Relaxed surfaces of NiS2 (Pa-3)

Miller indices refer to the conventional cell with roughly a = 5.7 Å. A slab's termination, or an adsorbate's site, needn't be the most stable one. Unless it was free, the lattice is the bulk crystal's, which may come from another functional.

A (100) slab (16 Ni and 32 S atoms), relaxed in r2SCAN with the first 24 atoms held:
48
Lattice="8.0461 0 0 0 8.0618 0 0 0 23.7199" pbc="T T F"
S 3.16 0 9.844
S 3.995 3.185 9.845
S 7.183 4.031 9.844
S 8.018 7.216 9.845
Ni 1.988 2.015 10.44
Ni 6.011 2.015 10.44
Ni 1.988 6.046 10.44
Ni 6.011 6.046 10.44
S 4.839 0 11.035
S 8.027 0.846 11.034
S 0.816 4.031 11.035
S 4.004 4.877 11.034
S 2.827 2.01 12.694
S 6.004 2.856 12.685
S 6.85 6.041 12.694
S 1.981 6.887 12.685
Ni 3.992 0 13.287
Ni 8.015 0 13.287
Ni 3.992 4.031 13.287
Ni 8.015 4.031 13.287
S 6.003 1.175 13.889
S 1.133 2.021 13.88
S 1.98 5.206 13.889
S 5.156 6.052 13.88
S 2.927 2.08 6.968
S 6.076 2.944 6.978
S 6.95 6.111 6.968
S 2.053 6.975 6.978
Ni 3.962 0.056 7.719
Ni 4.073 3.975 7.718
Ni 7.985 4.087 7.719
Ni 0.05 8.006 7.718
S 6.042 1.201 8.116
S 1.166 2.037 8.078
S 2.019 5.232 8.116
S 5.19 6.068 8.078
S 3.179 0.02 15.631
S 4.017 3.2 15.644
S 7.202 4.051 15.631
S 8.04 7.231 15.644
Ni 6.07 1.974 16.002
Ni 1.94 2.062 16.002
Ni 2.047 6.005 16.002
Ni 5.963 6.093 16.002
S 4.926 0.052 16.743
S 0.903 4.083 16.743
S 0.02 0.935 16.751
S 4.043 4.966 16.751

A (210) slab (40 Ni and 80 S atoms), relaxed in r2SCAN:
120
Lattice="11.39 0 0 -5.6618 12.7245 0 0 0 28.3223" pbc="T T F"
S -2.044 7.717 6.963
S 3.651 7.717 6.963
Ni -0.091 7.773 8.038
Ni 5.604 7.773 8.038
S -3.414 8.013 8.496
S 2.281 8.013 8.496
S 2.175 4.653 8.788
S 7.87 4.653 8.788
S 0.676 11.04 8.829
S 6.371 11.04 8.829
S 3.515 3.151 9.288
S 9.21 3.151 9.288
Ni -0.01 4.06 9.329
Ni 5.685 4.06 9.329
Ni -2.873 10.207 9.264
Ni 2.822 10.207 9.264
S -0.574 9.493 9.394
S 5.121 9.493 9.394
S -2.149 12.433 9.515
S 3.546 12.433 9.515
S -0.655 6.203 9.551
S 5.04 6.203 9.551
Ni 2.793 6.41 10.309
Ni 8.488 6.41 10.309
Ni 0.003 12.601 10.441
Ni 5.698 12.601 10.441
S 2.244 0.32 11.039
S 7.939 0.32 11.039
S 0.583 6.691 11.155
S 6.278 6.691 11.155
S 0.622 3.335 11.332
S 6.317 3.335 11.332
S -3.453 9.732 11.411
S 2.242 9.732 11.411
Ni 2.883 2.578 11.559
Ni 8.578 2.578 11.559
Ni -0.015 8.949 11.657
Ni 5.68 8.949 11.657
S -0.6 1.741 11.863
S 5.095 1.741 11.863
S -2.264 8.13 11.9
S 3.431 8.13 11.9
S 3.436 4.849 12.074
S 9.131 4.849 12.074
S -0.606 11.204 12.126
S 5.089 11.204 12.126
Ni 0.001 5.116 12.894
Ni 5.696 5.116 12.894
Ni -2.848 11.498 12.88
Ni 2.847 11.498 12.88
S 2.255 5.39 13.691
S 7.95 5.39 13.691
S -5.084 11.749 13.701
S 0.611 11.749 13.701
S 2.234 2.106 13.874
S 7.929 2.106 13.874
S 0.586 8.459 13.916
S 6.281 8.459 13.916
Ni -0.023 1.306 14.153
Ni 5.672 1.306 14.153
Ni -2.845 7.657 14.171
Ni 2.85 7.657 14.171
S 3.413 0.51 14.407
S 9.108 0.51 14.407
S -0.591 6.85 14.464
S 5.104 6.85 14.464
S -0.614 3.575 14.643
S 5.081 3.575 14.643
S -2.244 9.939 14.616
S 3.451 9.939 14.616
Ni 2.836 3.848 15.438
Ni 8.531 3.848 15.438
Ni -0.004 10.192 15.441
Ni 5.691 10.192 15.441
S 0.589 4.092 16.248
S 6.284 4.092 16.248
S -3.442 10.506 16.197
S 2.253 10.506 16.197
S 0.559 0.833 16.438
S 6.254 0.833 16.438
S 2.256 7.248 16.455
S 7.951 7.248 16.455
Ni 2.812 0.017 16.676
Ni 8.507 0.017 16.676
Ni 0.056 6.394 16.735
Ni 5.751 6.394 16.735
S -0.602 11.947 16.937
S 5.093 11.947 16.937
S -2.213 5.67 17.005
S 3.482 5.67 17.005
S 3.398 2.244 17.191
S 9.093 2.244 17.191
S -0.583 8.642 17.272
S 5.112 8.642 17.272
Ni -2.861 9.069 17.863
Ni 2.834 9.069 17.863
Ni -0.08 2.512 18.035
Ni 5.615 2.512 18.035
S 2.202 2.737 18.842
S 7.897 2.737 18.842
S 0.674 9.237 18.811
S 6.369 9.237 18.811
Ni 2.834 4.818 18.862
Ni 8.529 4.818 18.862
S 0.743 5.707 18.964
S 6.438 5.707 18.964
S -3.437 12.14 18.956
S 2.258 12.14 18.956
Ni -0.025 11.452 19.071
Ni 5.67 11.452 19.071
S -0.723 4.308 19.472
S 4.972 4.308 19.472
S -2.171 10.606 19.498
S 3.524 10.606 19.498
S 5.098 0.913 19.837
S 10.793 0.913 19.837
Ni 2.732 1.124 20.288
Ni 8.427 1.124 20.288
S 0.754 1.24 21.377
S 6.449 1.24 21.377

A (511) slab (40 Ni and 80 S atoms, net moment 1.6 μB), relaxed in r2SCAN with the first 49 atoms held:
120
Lattice="8.0461 0 0 -4.0074 20.9436 0 0 0 26.3152" pbc="T T F"
S -0.044 3.234 11.144
S 1.98 9.507 11.201
Ni 1.972 1.947 11.398
Ni 5.995 1.947 11.398
S 3.144 4.048 11.373
S 5.156 10.323 11.422
Ni -0.031 12.419 11.398
Ni 3.992 12.419 11.398
S 2.827 14.515 11.374
S -3.207 20.789 11.423
S -2.043 15.331 11.595
S 3.989 0.66 11.653
S 3.979 7.113 12.24
S -2.043 13.386 12.297
S 4.823 3.725 12.519
Ni 1.972 5.826 12.494
Ni 5.995 5.826 12.494
S -0.879 7.927 12.47
S 1.133 14.202 12.518
Ni -0.031 16.298 12.494
Ni 3.992 16.298 12.494
S -1.196 18.394 12.47
S -0.034 4.539 12.749
S 1.981 19.21 12.692
S -0.044 10.992 13.336
S 1.98 17.265 13.393
S 6.835 1.329 13.566
S 0.8 7.604 13.615
Ni 1.972 9.705 13.59
Ni 5.995 9.705 13.59
S 3.144 11.806 13.566
S -2.89 18.081 13.614
Ni -0.031 20.177 13.59
Ni 3.992 20.177 13.59
S 1.965 2.145 13.788
S 3.989 8.418 13.845
S 3.979 14.871 14.432
S 1.964 0.2 14.489
S 5.14 1.017 14.711
Ni -0.047 3.112 14.687
Ni 3.976 3.112 14.687
S 2.812 5.208 14.663
S 4.823 11.483 14.711
Ni -2.051 13.584 14.687
Ni 1.972 13.584 14.687
S -0.879 15.685 14.662
S 5.988 6.025 14.884
S -0.034 12.297 14.941
S -0.044 18.75 15.528
S -1.122 20.441 6.719
S -3.164 20.164 7.084
S 5.912 0.043 7.276
S 1.875 18.98 7.841
Ni -0.513 18.777 7.929
S 6.866 3.024 8.097
Ni -0.156 0.949 8.197
S 3.012 13.576 8.213
Ni 3.958 0.841 8.253
S 1.999 3.816 8.33
Ni 4.273 18.497 8.262
S 3.977 16.325 8.906
S 1.94 1.835 8.964
S 5.131 2.665 9.191
S 2.889 6.851 9.171
S 4.736 13.148 9.177
S -0.914 17.149 9.218
Ni 0.005 4.608 9.332
S -0.02 13.913 9.298
Ni 3.921 4.713 9.355
S 6.038 7.671 9.42
Ni -1.995 15.068 9.351
Ni 1.95 15.133 9.38
S -0.099 20.249 9.988
S 6.004 5.694 10.052
S 1.135 6.494 10.237
Ni 1.952 19.042 10.248
S 7.169 0.196 10.27
S -1.171 10.647 10.286
S 0.862 16.857 10.323
Ni 4.03 8.456 10.436
S 4.023 17.793 10.445
Ni -1.978 18.907 10.385
Ni -0.096 8.55 10.452
S 2.001 11.437 10.471
S 5.985 4.069 15.566
Ni 2.004 17.441 15.617
Ni -2.106 17.515 15.637
S -1.208 9.104 15.723
S 1.105 4.892 15.786
Ni -0.059 6.963 15.76
Ni 3.971 6.97 15.754
S 0.832 15.424 15.808
S 3.164 19.533 15.846
S 1.978 9.867 16.003
S 4.003 16.236 16.009
S 1.97 7.884 16.595
Ni 2.014 0.366 16.733
S -0.039 1.632 16.709
Ni 4.038 10.871 16.724
Ni 5.932 0.441 16.752
S 3.153 2.48 16.935
S 5.118 8.828 16.881
Ni -0.061 10.742 16.908
S 2.745 12.77 16.929
S -3.136 19.256 16.926
S -2.094 13.683 16.985
S -0.004 20.093 17.128
S -2.102 11.811 17.656
Ni 6.058 4.208 17.824
Ni 1.916 4.319 17.838
S 3.993 5.558 17.837
S 4.896 2.197 18.017
S -0.895 6.224 18.086
S 1.207 12.213 18.08
S -0.016 3.021 18.25
Ni 6.072 8.063 18.686
Ni 1.804 7.958 18.804
S -0.108 9.248 18.85
S 0.877 5.945 19.144
S 4.035 7.106 19.267

A (201) slab (40 Ni and 80 S atoms), relaxed in r2SCAN with the first 62 atoms held:
120
Lattice="11.39 0 0 -5.6618 12.7245 0 0 0 29.0696" pbc="T T F"
S -2.232 5.557 11.351
S 3.463 5.557 11.351
Ni 0.022 6.355 11.618
Ni 5.717 6.355 11.618
Ni -2.809 12.717 11.618
Ni 2.886 12.717 11.618
S 2.277 7.153 11.884
S 7.972 7.153 11.884
S -2.22 10.432 12.088
S 3.476 10.432 12.088
S -5.054 12.449 12.415
S 0.641 12.449 12.415
S -0.579 3.005 12.629
S 5.116 3.005 12.629
Ni 2.864 3.808 12.892
Ni 8.559 3.808 12.892
Ni 0.033 10.171 12.892
Ni 5.728 10.171 12.892
S 0.612 4.612 13.155
S 6.307 4.612 13.155
S -0.574 7.892 13.37
S 5.121 7.892 13.37
S -3.409 9.909 13.696
S 2.286 9.909 13.696
S 3.452 0.464 13.9
S 9.147 0.464 13.9
Ni 0.011 1.262 14.167
Ni 5.706 1.262 14.167
Ni -2.82 7.624 14.167
Ni 2.875 7.624 14.167
S 2.266 2.06 14.433
S 7.961 2.06 14.433
S -2.231 5.34 14.637
S 3.464 5.34 14.637
S 0.63 7.357 14.963
S 6.325 7.357 14.963
S -0.556 10.636 15.178
S 5.139 10.636 15.178
Ni 0.022 5.078 15.441
Ni 5.717 5.078 15.441
Ni -2.809 11.44 15.441
Ni 2.886 11.44 15.441
S -5.061 12.244 15.704
S 0.634 12.244 15.704
S -0.586 2.799 15.918
S 5.109 2.799 15.918
S 2.275 4.816 16.245
S 7.97 4.816 16.245
S -2.221 8.096 16.449
S 3.474 8.096 16.449
Ni 2.864 2.531 16.715
Ni 8.559 2.531 16.715
Ni 0.033 8.894 16.715
Ni 5.728 8.894 16.715
S -3.407 9.691 16.982
S 2.288 9.691 16.982
S 3.453 0.247 17.185
S 9.148 0.247 17.185
S 0.619 2.264 17.512
S 6.314 2.264 17.512
S -0.568 5.544 17.727
S 5.127 5.544 17.727
S -2.05 8.077 7.113
S 3.645 8.077 7.113
Ni -0.097 7.492 8.042
Ni 5.598 7.492 8.042
S -0.62 5.339 8.226
S 5.075 5.339 8.226
S 2.293 7.379 8.532
S 7.988 7.379 8.532
Ni 2.918 5.111 9.199
Ni 8.613 5.111 9.199
S 3.471 2.846 9.488
S 9.166 2.846 9.488
S 0.61 4.739 9.789
S 6.305 4.739 9.789
S -0.575 8.111 10.142
S 5.12 8.111 10.142
Ni -2.887 8.769 10.427
Ni 2.808 8.769 10.427
Ni -0.074 2.559 10.47
Ni 5.621 2.559 10.47
S 0.671 9.691 10.597
S 6.366 9.691 10.597
S 5.096 0.305 10.799
S 10.791 0.305 10.799
S 2.259 2.23 11.059
S 7.954 2.23 11.059
Ni 2.811 6.273 17.85
Ni 8.506 6.273 17.85
Ni 0.011 12.715 17.994
Ni 5.706 12.715 17.994
S 0.643 7.151 18.24
S 6.338 7.151 18.24
S -0.557 10.37 18.503
S 5.138 10.37 18.503
S -3.43 12.499 18.774
S 2.265 12.499 18.774
S 3.445 3.084 19.055
S 9.14 3.084 19.055
Ni 0.079 3.765 19.121
Ni 5.774 3.765 19.121
Ni -2.815 10.372 19.254
Ni 2.88 10.372 19.254
S 2.252 4.714 19.495
S 7.947 4.714 19.495
S 0.741 9.936 20.071
S 6.436 9.936 20.071
S 5.069 0.624 20.308
S 10.764 0.624 20.308
Ni 2.747 1.266 20.405
Ni 8.442 1.266 20.405
S 0.622 2.221 20.768
S 6.317 2.221 20.768
Ni 0.094 11.573 21.447
Ni 5.789 11.573 21.447
S -2.136 10.776 21.509
S 3.559 10.776 21.509
S -3.445 12.315 22.004
S 2.25 12.315 22.004
